Orthorhombic La2SSe2 from first principles

This crystal was modelled from Y2SSe2 (Cmcm; itself a constructed crystal) by replacing Y by La.

How was it computed?
PBEsol: plane-wave DFT (VASP), gave the structure
HSE06: hybrid DFT (VASP), at the PBEsol geometry
PET-OMAD-S: machine-learned potential, relaxed for itself

Computing times, on virtual CPUs of a shared Intel Xeon server
Method | k-points | One run
PBEsol (VASP) | 7×7×3 | 5.8 min on 2 CPUs
r2SCAN (VASP) | 7×7×3 | 2.6 min on 16 CPUs
r2SCAN0 (VASP) | 4×4×2 | 9.3 min on 16 CPUs
HSE06 (VASP) | 4×4×2 | 12 min on 16 CPUs
PET-OMAD-S | n/a | under 1 s on 1 CPU
One run is the wall time to compute the 10-atom cell from scratch, at fixed geometry with those k-points, plus any analysis of its bands, orbitals and charges, which differs between methods.

The formation energy's elemental references include the S8 molecule.

Where are the atoms?
The crystal is orthorhombic (Cmcm). Its primitive cell in fractional coordinates:
a, b, c = 7.167, 7.167, 9.67 Å; α, β, γ = 90°, 90°, 146.19°
S 0.1002 0.8998 0.25
S 0.8998 0.1002 0.75
Se 0.6483 0.3517 0.5661
Se 0.3517 0.6483 0.4339
Se 0.3517 0.6483 0.0661
Se 0.6483 0.3517 0.9339
La 0 0 0
La 0 0 0.5
La 0.7381 0.2619 0.25
La 0.2619 0.7381 0.75

What does the calculation predict?
Property | PBEsol | HSE06 | PET-OMAD-S
Band gap (eV) | 0.62 | 1.36 | n/a
Formation energy (eV/atom) | −2.070 | n/a | −1.884
Volume per atom (Å³) | 27.64 | n/a | 28.30
Bulk modulus (GPa) | 66 | n/a | 51
Harmonic-mean electron mass (m_e) | 0.587 | n/a | n/a

In PBEsol the gap is indirect; the valence edge is mainly Se p; the conduction edge is mainly La d. r2SCAN0 typically makes a semiconductor's gap 0.7 eV too wide. The hybrid r2SCAN0 in the program VASP disagrees on the band gap, giving 2.24 eV.

What is known of its stability?
At 0 K, PBEsol finds no imaginary vibration at the zone centre.